Relaxed structures: Fm-3m Pt(110) on Cc Cu2SnS3(010)

4 cells of Pt(110) on 1 of Cu2SnS3(010), with [1-11] along [100]; the film is strained by −2.7% and −3.1% in the plane and +5.5% along its normal. The learned potential PET-MAD placed the film on the substrate, for up to three pairs of terminations. DFT then relaxed up to 6 Å on each side of the interface, with the rest of the substrate held and the rest of the film rigid, and the same atoms of each slab alone.

The interface (16 Cu, 36 Pt, 24 S and 8 Sn atoms), relaxed in r2SCAN+rVV10:
84
Lattice="6.6126 0 0 2.2248 6.2501 0 0 0 48" pbc="T T F"
S 4.476 5.657 6.726
S 6.773 2.388 6.782
Sn 4.722 3.402 7.403
Cu 0.351 0.284 7.458
Cu 7.722 3.141 8.729
S 7.672 5.451 8.697
Cu 5.477 6.211 8.722
S 3.245 2.287 8.926
S 6.593 2.453 10.65
Sn 2.301 6.194 10.607
Cu 4.387 3.19 10.705
S 4.591 5.476 10.714
Cu 3.283 0.071 12.611
S 3.483 2.352 12.649
Sn 1.195 3.088 12.745
S 7.705 5.59 12.71
S 4.395 5.463 14.413
Cu 4.472 3.183 14.527
Cu 0.053 0.058 14.556
S 6.589 2.338 14.671
Sn 5.614 6.213 16.339
S 3.286 2.465 16.374
S 7.902 5.477 16.435
Cu 7.702 3.196 16.473
Cu 6.589 0.071 18.343
S 6.789 2.352 18.381
S 4.399 5.59 18.442
Sn 4.502 3.088 18.478
S 7.702 5.463 20.145
Cu 3.36 0.058 20.289
Cu 1.166 3.183 20.26
S 3.283 2.338 20.404
S 6.592 2.465 22.107
Sn 2.308 6.213 22.072
Cu 4.396 3.196 22.206
S 4.595 5.477 22.168
Cu 3.263 0.051 24.108
S 3.473 2.308 24.062
S 7.664 5.586 24.143
Sn 1.198 3.081 24.221
Cu 0.1 0.135 25.839
Cu 4.511 3.213 25.824
S 4.391 5.468 25.913
S 6.604 2.381 26.184
S 3.465 2.506 27.76
Cu 1.358 3.33 27.789
S 7.905 5.593 27.757
Sn 4.6 5.628 28.368
Pt 0.128 0.142 29.611
Pt 2.314 1.691 29.61
Pt 4.559 3.248 29.614
Pt 6.751 4.783 29.609
Pt 4.57 0.928 31.11
Pt 6.756 2.474 31.077
Pt 2.349 4.034 31.109
Pt 4.582 5.613 31.196
Pt 0.143 0.153 32.566
Pt 2.355 1.726 32.569
Pt 4.578 3.256 32.566
Pt 6.799 4.816 32.57
Pt 4.561 0.922 34.034
Pt 6.773 2.486 34.033
Pt 2.375 4.053 34.038
Pt 4.582 5.613 34.031
Pt 0.15 0.141 35.493
Pt 2.359 1.704 35.493
Pt 4.569 3.266 35.493
Pt 6.778 4.829 35.493
Pt 4.56 0.923 36.949
Pt 6.77 2.485 36.949
Pt 2.367 4.048 36.949
Pt 4.576 5.611 36.949
Pt 0.15 0.142 38.431
Pt 2.359 1.704 38.431
Pt 4.568 3.267 38.431
Pt 6.778 4.829 38.431
Pt 4.562 0.92 39.949
Pt 6.771 2.483 39.949
Pt 2.368 4.045 39.949
Pt 4.577 5.608 39.949
Pt 0.151 0.139 41.261
Pt 2.361 1.701 41.261
Pt 4.57 3.264 41.261
Pt 6.779 4.826 41.261

The slab of Cc Cu2SnS3(010) alone (16 Cu, 24 S and 8 Sn atoms), relaxed in r2SCAN+rVV10:
48
Lattice="6.6126 0 0 2.2248 6.2501 0 0 0 34.56" pbc="T T F"
S 6.773 2.388 6.647
S 4.476 5.657 6.59
Cu 0.351 0.284 7.322
Sn 4.722 3.402 7.267
Cu 7.722 3.141 8.593
S 7.672 5.451 8.561
Cu 5.477 6.211 8.586
S 3.245 2.287 8.79
S 6.593 2.453 10.514
Sn 2.301 6.194 10.471
Cu 4.387 3.19 10.569
S 4.591 5.476 10.578
Cu 3.283 0.071 12.475
S 3.483 2.352 12.513
Sn 1.195 3.088 12.609
S 7.705 5.59 12.574
S 4.395 5.463 14.277
Cu 0.053 0.058 14.421
Cu 4.472 3.183 14.391
S 6.589 2.338 14.535
S 3.286 2.465 16.238
Sn 5.614 6.213 16.203
Cu 7.702 3.196 16.337
S 7.902 5.477 16.299
Cu 6.589 0.071 18.208
S 6.789 2.352 18.245
Sn 4.502 3.088 18.342
S 4.399 5.59 18.307
S 7.702 5.463 20.01
Cu 1.166 3.183 20.124
Cu 3.36 0.058 20.154
S 3.283 2.338 20.268
Sn 2.308 6.213 21.936
S 6.592 2.465 21.971
S 4.595 5.477 22.032
Cu 4.396 3.196 22.07
Cu 3.261 0.053 23.987
S 3.48 2.349 23.976
S 7.704 5.574 24.033
Sn 1.189 3.072 24.073
S 4.355 5.411 25.77
Cu 6.616 0.026 25.978
S 6.547 2.33 25.982
Cu 4.354 3.076 25.998
Sn 3.659 0.335 27.195
Cu 1.438 3.415 27.239
S 7.878 5.51 27.906
S 3.328 2.551 27.974

The strained slab of Fm-3m Pt(110) alone (36 Pt atoms), relaxed in r2SCAN+rVV10:
36
Lattice="6.6126 0 0 2.2248 6.2501 0 0 0 25.6" pbc="T T F"
Pt 0.152 0.131 7.097
Pt 2.361 1.693 7.097
Pt 4.571 3.256 7.097
Pt 6.78 4.818 7.097
Pt 4.563 0.912 8.394
Pt 6.772 2.475 8.394
Pt 2.369 4.037 8.394
Pt 4.578 5.6 8.394
Pt 0.152 0.131 9.907
Pt 2.361 1.693 9.907
Pt 4.57 3.256 9.907
Pt 6.78 4.818 9.907
Pt 4.563 0.912 11.347
Pt 6.772 2.475 11.347
Pt 2.369 4.037 11.347
Pt 4.578 5.6 11.347
Pt 0.151 0.131 12.803
Pt 2.361 1.694 12.803
Pt 4.57 3.256 12.803
Pt 6.78 4.819 12.803
Pt 4.562 0.913 14.259
Pt 6.771 2.476 14.259
Pt 2.368 4.038 14.259
Pt 4.577 5.601 14.259
Pt 0.151 0.132 15.741
Pt 2.36 1.695 15.741
Pt 4.57 3.257 15.741
Pt 6.779 4.82 15.741
Pt 4.563 0.91 17.259
Pt 6.772 2.473 17.259
Pt 2.369 4.035 17.259
Pt 4.578 5.598 17.259
Pt 0.153 0.129 18.571
Pt 2.362 1.691 18.571
Pt 4.572 3.254 18.571
Pt 6.781 4.816 18.571

The interface (16 Cu, 36 Pt, 24 S and 8 Sn atoms), relaxed in r2SCAN+rVV10:
84
Lattice="6.6126 0 0 2.2248 6.2501 0 0 0 50.4" pbc="T T F"
S 7.853 5.85 7.383
Cu 5.997 5.852 8.369
Sn 6.596 0.063 9.463
S 6.681 2.545 9.616
S 4.474 5.455 9.782
Cu 4.704 3.302 10.271
Cu 5.567 6.237 11.636
S 3.438 2.267 11.723
Sn 1.182 3.097 11.742
S 7.761 5.602 11.679
S 4.395 5.463 13.424
Cu 4.472 3.183 13.538
Cu 0.053 0.058 13.568
S 6.589 2.338 13.682
Sn 5.614 6.213 15.35
S 3.286 2.465 15.385
S 7.902 5.477 15.446
Cu 7.702 3.196 15.484
Cu 6.589 0.071 17.355
S 6.789 2.352 17.392
Sn 4.502 3.088 17.489
S 4.399 5.59 17.454
S 7.702 5.463 19.157
Cu 3.36 0.058 19.3
Cu 1.166 3.183 19.271
S 3.283 2.338 19.415
S 6.592 2.465 21.118
Sn 2.308 6.213 21.083
Cu 4.396 3.196 21.217
S 4.595 5.477 21.179
Cu 3.283 0.071 23.087
S 3.483 2.352 23.125
Sn 1.195 3.088 23.222
S 7.705 5.59 23.186
S 4.395 5.463 24.889
Cu 0.053 0.058 25.033
Cu 4.472 3.183 25.004
S 6.555 2.326 25.104
Sn 3.38 0.027 26.814
Cu 7.722 3.252 26.815
S 3.263 2.512 26.886
S 7.922 5.509 26.923
S 6.491 2.391 28.507
Cu 0.192 0.172 28.759
S 4.509 5.525 28.861
Sn 4.098 2.558 29.381
Cu 6.768 3.412 30.432
S 7.915 5.341 30.508
Pt 3.64 0.176 30.593
Pt 6.573 1.01 31.381
Pt 2.25 2.343 31.373
Pt 4.434 4.007 31.546
Pt 2.071 4.766 32.677
Pt 4.354 1.58 32.848
Pt 2.117 0.053 32.913
Pt 6.569 3.175 32.949
Pt 6.527 0.818 34.344
Pt 2.152 2.411 34.297
Pt 4.337 3.993 34.34
Pt 6.557 5.54 34.269
Pt 2.136 4.759 35.733
Pt 2.138 0.08 35.788
Pt 4.346 1.641 35.765
Pt 6.557 3.209 35.781
Pt 6.549 0.864 37.227
Pt 2.146 2.427 37.227
Pt 4.355 3.989 37.227
Pt 6.565 5.552 37.227
Pt 2.138 0.084 38.684
Pt 4.347 1.646 38.684
Pt 6.556 3.209 38.684
Pt 2.153 4.771 38.684
Pt 6.549 0.865 40.165
Pt 2.146 2.428 40.165
Pt 4.355 3.99 40.165
Pt 6.564 5.553 40.165
Pt 2.139 0.081 41.684
Pt 4.348 1.643 41.684
Pt 6.558 3.206 41.684
Pt 2.154 4.768 41.684
Pt 6.551 0.862 42.995
Pt 2.147 2.424 42.995
Pt 4.357 3.987 42.995
Pt 6.566 5.549 42.995

The slab of Cc Cu2SnS3(010) alone (16 Cu, 24 S and 8 Sn atoms), relaxed in r2SCAN+rVV10:
48
Lattice="6.6126 0 0 2.2248 6.2501 0 0 0 38.4" pbc="T T F"
S 7.853 5.85 7.304
Cu 5.997 5.852 8.289
Sn 6.596 0.063 9.384
S 6.681 2.545 9.536
S 4.474 5.455 9.703
Cu 4.704 3.302 10.192
S 3.438 2.267 11.644
S 7.761 5.602 11.6
Cu 5.567 6.237 11.557
Sn 1.182 3.097 11.663
S 4.395 5.463 13.344
Cu 0.053 0.058 13.488
Cu 4.472 3.183 13.459
S 6.589 2.338 13.603
S 3.286 2.465 15.306
Sn 5.614 6.213 15.271
Cu 7.702 3.196 15.405
S 7.902 5.477 15.367
Cu 6.589 0.071 17.275
S 6.789 2.352 17.313
Sn 4.502 3.088 17.409
S 4.399 5.59 17.374
S 7.702 5.463 19.077
Cu 3.36 0.058 19.221
Cu 1.166 3.183 19.192
S 3.283 2.338 19.335
S 6.592 2.465 21.038
Sn 2.308 6.213 21.003
Cu 4.396 3.196 21.137
S 4.595 5.477 21.1
Cu 3.283 0.071 23.008
S 3.483 2.352 23.046
Sn 1.195 3.088 23.142
S 7.705 5.59 23.107
S 4.395 5.463 24.81
Cu 4.472 3.183 24.924
Cu 0.053 0.058 24.954
S 6.571 2.318 25.044
Sn 5.596 6.225 26.749
S 3.334 2.479 26.808
Cu 1.129 3.081 26.848
S 7.849 5.369 26.76
Cu 0.255 0.192 28.193
S 6.636 2.332 28.708
S 4.458 5.67 28.866
Sn 4.363 3.183 29.025
Cu 1.574 2.715 30.097
S 3.412 2.72 31.115
